Relaxed structures from a DFT study of the etch step (*Si)3Si• + CF3I(g) → (*Si)3SiI + CF3(g) (the dangling bond taking I from CF3I) on Si(111), with one H on each top Si atom

They can include metastable forms, forms that only their symmetry keeps from distorting, and reference structures, such as a clean host or a free molecule. Many lattices were held, and may come from another functional. Learned potentials proposed many of the starting structures, and made any amorphous part.

A slab (1 C, 3 F, 17 H, 1 I and 54 Si atoms, net moment 1 μB), relaxed in r2SCAN+rVV10 with the first 27 atoms held:
76
Lattice="11.531 0 0 -5.7655 9.9861 0 0 0 27.5" pbc="T T F"
H 1.922 1.11 6
H 5.765 1.11 6
H 9.609 1.11 6
H 0 4.438 6
H 3.844 4.438 6
H 7.687 4.438 6
H -1.922 7.767 6
H 1.922 7.767 6
H 5.766 7.767 6
Si 1.922 1.11 7.496
Si 5.765 1.11 7.496
Si 9.609 1.11 7.496
Si 0 4.438 7.496
Si 3.844 4.438 7.496
Si 7.687 4.438 7.496
Si -1.922 7.767 7.496
Si 1.922 7.767 7.496
Si 5.766 7.767 7.496
Si 0 0 8.28
Si 3.844 0 8.28
Si 7.687 0 8.28
Si -1.922 3.329 8.28
Si 1.922 3.329 8.28
Si 5.766 3.329 8.28
Si -3.844 6.657 8.28
Si 0 6.657 8.28
Si 3.844 6.657 8.28
Si 0.001 0 10.627
Si 7.688 0.001 10.628
Si -1.922 3.328 10.628
Si 1.923 3.33 10.632
Si 5.765 3.33 10.632
Si -3.841 6.658 10.625
Si -0.002 6.658 10.624
Si 3.845 6.656 10.632
Si -1.923 9.984 10.623
Si 0.001 2.219 11.413
Si 3.844 2.213 11.412
Si 7.687 2.219 11.416
Si -1.921 5.547 11.41
Si 1.919 5.551 11.414
Si 5.771 5.55 11.417
Si -3.843 8.875 11.41
Si 0 8.877 11.407
Si 3.845 8.876 11.413
Si 0.002 2.219 13.763
Si 3.844 2.208 13.768
Si 7.689 2.219 13.767
Si -1.919 5.546 13.758
Si 1.919 5.549 13.77
Si 5.773 5.549 13.774
Si -3.843 8.875 13.758
Si -0.003 8.879 13.755
Si 3.848 8.877 13.764
Si 3.846 4.432 14.443
Si 1.92 1.104 14.527
Si 5.77 1.106 14.529
Si 9.612 1.11 14.525
Si 0 4.436 14.529
Si 7.696 4.437 14.53
Si -1.921 7.765 14.52
Si 1.92 7.774 14.518
Si 5.769 7.769 14.529
H 1.913 1.096 16.022
H 5.772 1.094 16.024
H 9.614 1.108 16.021
H -0.008 4.435 16.024
H 7.714 4.441 16.024
H -1.918 7.767 16.016
H 1.902 7.802 16.016
H 5.777 7.782 16.024
F 5.477 3.786 17.661
F 3.581 2.756 17.781
I 3.249 5.641 17.89
C 4.286 3.78 18.257
F 4.467 3.6 19.562

A slab (1 C, 3 F, 17 H, 1 I and 54 Si atoms, net moment 1 μB), relaxed in r2SCAN+rVV10 with the first 27 atoms held:
76
Lattice="11.531 0 0 -5.7655 9.9861 0 0 0 27.5" pbc="T T F"
H 1.922 1.11 6
H 5.765 1.11 6
H 9.609 1.11 6
H 0 4.438 6
H 3.844 4.438 6
H 7.687 4.438 6
H -1.922 7.767 6
H 1.922 7.767 6
H 5.766 7.767 6
Si 1.922 1.11 7.496
Si 5.765 1.11 7.496
Si 9.609 1.11 7.496
Si 0 4.438 7.496
Si 3.844 4.438 7.496
Si 7.687 4.438 7.496
Si -1.922 7.767 7.496
Si 1.922 7.767 7.496
Si 5.766 7.767 7.496
Si 0 0 8.28
Si 3.844 0 8.28
Si 7.687 0 8.28
Si -1.922 3.329 8.28
Si 1.922 3.329 8.28
Si 5.766 3.329 8.28
Si -3.844 6.657 8.28
Si 0 6.657 8.28
Si 3.844 6.657 8.28
Si 0.001 0 10.628
Si 7.688 0.002 10.629
Si 1.921 3.328 10.628
Si 5.768 3.327 10.628
Si 9.608 3.328 10.629
Si -3.84 6.658 10.626
Si -0.001 6.658 10.627
Si 3.844 6.659 10.628
Si -1.92 9.982 10.626
Si 0 2.218 11.415
Si 3.845 2.217 11.405
Si 7.688 2.219 11.423
Si -1.92 5.546 11.413
Si 1.923 5.548 11.411
Si 5.768 5.548 11.405
Si -3.843 8.876 11.413
Si 0.003 8.876 11.414
Si 3.845 8.877 11.415
Si 0.001 2.218 13.766
Si 3.846 2.2 13.756
Si 7.688 2.22 13.777
Si -1.919 5.547 13.762
Si 1.912 5.554 13.765
Si 5.782 5.556 13.755
Si -3.84 8.875 13.763
Si 0.003 8.875 13.763
Si 3.846 8.877 13.766
Si 1.92 1.106 14.53
Si 5.769 1.105 14.534
Si 9.612 1.109 14.532
Si -0.001 4.434 14.533
Si 3.851 4.434 14.462
Si 7.694 4.44 14.534
Si -1.918 7.766 14.525
Si 1.926 7.771 14.534
Si 5.768 7.77 14.53
H 1.926 1.1 16.024
H 5.751 1.091 16.027
H 9.616 1.106 16.027
H -0.006 4.44 16.027
H 7.698 4.464 16.026
H -1.918 7.766 16.02
H 1.918 7.773 16.028
H 5.776 7.767 16.023
I 3.876 4.418 16.95
F 7.317 2.45 17.971
C 6.306 2.556 18.82
F 5.632 1.422 18.895
F 6.73 2.936 20.012

A slab (1 C, 3 F, 17 H, 1 I and 54 Si atoms, net moment 1 μB), relaxed in r2SCAN+rVV10 with the first 27 atoms held:
76
Lattice="11.531 0 0 -5.7655 9.9861 0 0 0 27.5" pbc="T T F"
H 1.922 1.11 6
H 5.765 1.11 6
H 9.609 1.11 6
H 0 4.438 6
H 3.844 4.438 6
H 7.687 4.438 6
H -1.922 7.767 6
H 1.922 7.767 6
H 5.766 7.767 6
Si 1.922 1.11 7.496
Si 5.765 1.11 7.496
Si 9.609 1.11 7.496
Si 0 4.438 7.496
Si 3.844 4.438 7.496
Si 7.687 4.438 7.496
Si -1.922 7.767 7.496
Si 1.922 7.767 7.496
Si 5.766 7.767 7.496
Si 0 0 8.28
Si 3.844 0 8.28
Si 7.687 0 8.28
Si -1.922 3.329 8.28
Si 1.922 3.329 8.28
Si 5.766 3.329 8.28
Si -3.844 6.657 8.28
Si 0 6.657 8.28
Si 3.844 6.657 8.28
Si 0.001 0 10.627
Si 7.688 0 10.629
Si -1.922 3.328 10.629
Si 1.921 3.328 10.628
Si 5.767 3.327 10.628
Si -3.841 6.658 10.627
Si -0.003 6.658 10.627
Si 3.844 6.658 10.628
Si -1.921 9.983 10.626
Si 0.001 2.218 11.415
Si 3.845 2.216 11.408
Si 7.689 2.218 11.417
Si -1.922 5.546 11.415
Si 1.921 5.548 11.407
Si 5.768 5.547 11.41
Si -3.843 8.876 11.413
Si 0.002 8.876 11.415
Si 3.845 8.876 11.415
Si 0.002 2.218 13.765
Si 3.846 2.202 13.759
Si 7.689 2.218 13.768
Si -1.92 5.546 13.765
Si 1.912 5.554 13.759
Si 5.781 5.554 13.763
Si -3.841 8.875 13.761
Si 0.002 8.875 13.765
Si 3.846 8.875 13.765
Si 1.921 1.106 14.531
Si 5.771 1.105 14.533
Si 9.612 1.108 14.527
Si 0 4.434 14.532
Si 3.846 4.435 14.468
Si 7.694 4.435 14.536
Si -1.92 7.766 14.526
Si 1.926 7.769 14.532
Si 5.769 7.771 14.532
H 1.926 1.098 16.024
H 5.765 1.099 16.027
H 9.614 1.107 16.022
H -0.003 4.44 16.026
H 7.695 4.441 16.03
H -1.922 7.767 16.021
H 1.92 7.767 16.026
H 5.777 7.773 16.025
I 3.824 4.427 16.96
C 3.611 4.263 20.235
F 4.252 3.177 20.625
F 2.33 4.204 20.552
F 4.174 5.353 20.723

A slab (1 C, 3 F, 17 H, 1 I and 54 Si atoms, net moment 1 μB), relaxed in r2SCAN+rVV10 with the first 27 atoms held:
76
Lattice="11.531 0 0 -5.7655 9.9861 0 0 0 27.5" pbc="T T F"
H 1.922 1.11 6
H 5.765 1.11 6
H 9.609 1.11 6
H 0 4.438 6
H 3.844 4.438 6
H 7.687 4.438 6
H -1.922 7.767 6
H 1.922 7.767 6
H 5.766 7.767 6
Si 1.922 1.11 7.496
Si 5.765 1.11 7.496
Si 9.609 1.11 7.496
Si 0 4.438 7.496
Si 3.844 4.438 7.496
Si 7.687 4.438 7.496
Si -1.922 7.767 7.496
Si 1.922 7.767 7.496
Si 5.766 7.767 7.496
Si 0 0 8.28
Si 3.844 0 8.28
Si 7.687 0 8.28
Si -1.922 3.329 8.28
Si 1.922 3.329 8.28
Si 5.766 3.329 8.28
Si -3.844 6.657 8.28
Si 0 6.657 8.28
Si 3.844 6.657 8.28
Si 0 0 10.627
Si 7.688 0 10.629
Si -1.922 3.328 10.629
Si 1.921 3.328 10.628
Si 5.767 3.328 10.628
Si -3.841 6.658 10.626
Si -0.002 6.659 10.627
Si 3.844 6.658 10.628
Si -1.921 9.984 10.627
Si 0.001 2.218 11.415
Si 3.845 2.217 11.409
Si 7.689 2.218 11.417
Si -1.922 5.546 11.415
Si 1.921 5.548 11.408
Si 5.768 5.548 11.407
Si -3.843 8.876 11.413
Si 0.001 8.877 11.415
Si 3.845 8.876 11.415
Si 0.002 2.217 13.766
Si 3.845 2.201 13.762
Si 7.689 2.218 13.768
Si -1.92 5.546 13.765
Si 1.911 5.553 13.76
Si 5.781 5.554 13.758
Si -3.842 8.874 13.763
Si 0.001 8.875 13.764
Si 3.845 8.875 13.766
Si 1.92 1.105 14.532
Si 5.771 1.105 14.534
Si 9.612 1.108 14.527
Si 0 4.434 14.532
Si 3.847 4.436 14.466
Si 7.692 4.435 14.534
Si -1.92 7.765 14.526
Si 1.925 7.768 14.532
Si 5.767 7.768 14.532
H 1.924 1.099 16.026
H 5.766 1.098 16.028
H 9.613 1.107 16.022
H -0.003 4.44 16.026
H 7.694 4.444 16.027
H -1.921 7.765 16.021
H 1.917 7.768 16.026
H 5.775 7.767 16.026
I 3.852 4.461 16.956
F 5.751 6.151 19.917
C 4.539 5.633 20.013
F 3.646 6.563 20.302
F 4.509 4.65 20.896

A slab (1 C, 3 F, 17 H, 1 I and 54 Si atoms, net moment 1 μB), relaxed in r2SCAN+rVV10 with the first 27 atoms held:
76
Lattice="11.531 0 0 -5.7655 9.9861 0 0 0 27.5" pbc="T T F"
H 1.922 1.11 6
H 5.765 1.11 6
H 9.609 1.11 6
H 0 4.438 6
H 3.844 4.438 6
H 7.687 4.438 6
H -1.922 7.767 6
H 1.922 7.767 6
H 5.766 7.767 6
Si 1.922 1.11 7.496
Si 5.765 1.11 7.496
Si 9.609 1.11 7.496
Si 0 4.438 7.496
Si 3.844 4.438 7.496
Si 7.687 4.438 7.496
Si -1.922 7.767 7.496
Si 1.922 7.767 7.496
Si 5.766 7.767 7.496
Si 0 0 8.28
Si 3.844 0 8.28
Si 7.687 0 8.28
Si -1.922 3.329 8.28
Si 1.922 3.329 8.28
Si 5.766 3.329 8.28
Si -3.844 6.657 8.28
Si 0 6.657 8.28
Si 3.844 6.657 8.28
Si 7.688 -0.001 10.629
Si -1.922 3.328 10.629
Si 1.921 3.327 10.628
Si 5.767 3.326 10.628
Si -3.84 6.657 10.626
Si -0.002 6.657 10.627
Si 3.844 6.658 10.628
Si -5.765 9.985 10.628
Si -1.921 9.98 10.626
Si 0 2.217 11.415
Si 3.845 2.214 11.406
Si 7.689 2.218 11.417
Si -1.921 5.545 11.415
Si 1.922 5.547 11.409
Si 5.768 5.547 11.406
Si -3.844 8.874 11.413
Si 0.002 8.875 11.414
Si 3.845 8.876 11.416
Si 0.002 2.216 13.766
Si 3.846 2.195 13.756
Si 7.689 2.216 13.768
Si -1.919 5.544 13.765
Si 1.913 5.551 13.761
Si 5.782 5.551 13.758
Si -3.841 8.871 13.762
Si 0.004 8.871 13.764
Si 3.847 8.873 13.767
Si 1.92 1.102 14.53
Si 5.772 1.101 14.531
Si 9.612 1.106 14.528
Si 0.001 4.431 14.533
Si 3.849 4.429 14.458
Si 7.694 4.433 14.534
Si -1.918 7.763 14.526
Si 1.927 7.766 14.534
Si 5.768 7.765 14.531
H 1.925 1.095 16.023
H 5.767 1.092 16.024
H 9.613 1.107 16.023
H -0.002 4.438 16.027
H 7.695 4.443 16.028
H -1.919 7.765 16.021
H 1.92 7.765 16.028
H 5.776 7.763 16.025
I 3.861 4.411 16.951
C 3.889 5.02 20.095
F 4.976 5.731 20.334
F 2.797 5.717 20.353
F 3.902 3.885 20.771

A slab (17 H, 1 I and 54 Si atoms), relaxed in r2SCAN+rVV10 with the first 27 atoms held:
72
Lattice="11.531 0 0 -5.7655 9.9861 0 0 0 27.5" pbc="T T F"
H 1.922 1.11 6
H 5.765 1.11 6
H 9.609 1.11 6
H 0 4.438 6
H 3.844 4.438 6
H 7.687 4.438 6
H -1.922 7.767 6
H 1.922 7.767 6
H 5.766 7.767 6
Si 1.922 1.11 7.496
Si 5.765 1.11 7.496
Si 9.609 1.11 7.496
Si 0 4.438 7.496
Si 3.844 4.438 7.496
Si 7.687 4.438 7.496
Si -1.922 7.767 7.496
Si 1.922 7.767 7.496
Si 5.766 7.767 7.496
Si 0 0 8.28
Si 3.844 0 8.28
Si 7.687 0 8.28
Si -1.922 3.329 8.28
Si 1.922 3.329 8.28
Si 5.766 3.329 8.28
Si -3.844 6.657 8.28
Si 0 6.657 8.28
Si 3.844 6.657 8.28
Si 0.001 0 10.627
Si 7.689 0 10.628
Si -1.921 3.328 10.628
Si 1.922 3.328 10.628
Si 5.768 3.327 10.628
Si -3.84 6.657 10.626
Si -0.002 6.658 10.626
Si 3.845 6.658 10.628
Si -1.921 9.983 10.626
Si 0.002 2.218 11.414
Si 3.845 2.217 11.407
Si 7.69 2.218 11.418
Si -1.92 5.546 11.413
Si 1.922 5.548 11.408
Si 5.768 5.547 11.408
Si -3.843 8.875 11.413
Si 0.002 8.877 11.413
Si 3.846 8.876 11.415
Si 0.002 2.217 13.765
Si 3.846 2.201 13.759
Si 7.69 2.217 13.768
Si -1.92 5.545 13.763
Si 1.913 5.552 13.76
Si 5.782 5.552 13.759
Si -3.841 8.874 13.763
Si 0.002 8.875 13.762
Si 3.846 8.874 13.765
Si 1.921 1.105 14.53
Si 5.771 1.104 14.533
Si 9.613 1.107 14.527
Si 0 4.434 14.531
Si 3.848 4.435 14.469
Si 7.694 4.434 14.534
Si -1.918 7.764 14.524
Si 1.925 7.768 14.53
Si 5.768 7.768 14.531
H 1.924 1.1 16.024
H 5.766 1.097 16.027
H 9.615 1.107 16.022
H -0.004 4.44 16.025
H 7.696 4.443 16.028
H -1.918 7.765 16.019
H 1.917 7.768 16.024
H 5.775 7.767 16.024
I 3.848 4.436 16.952
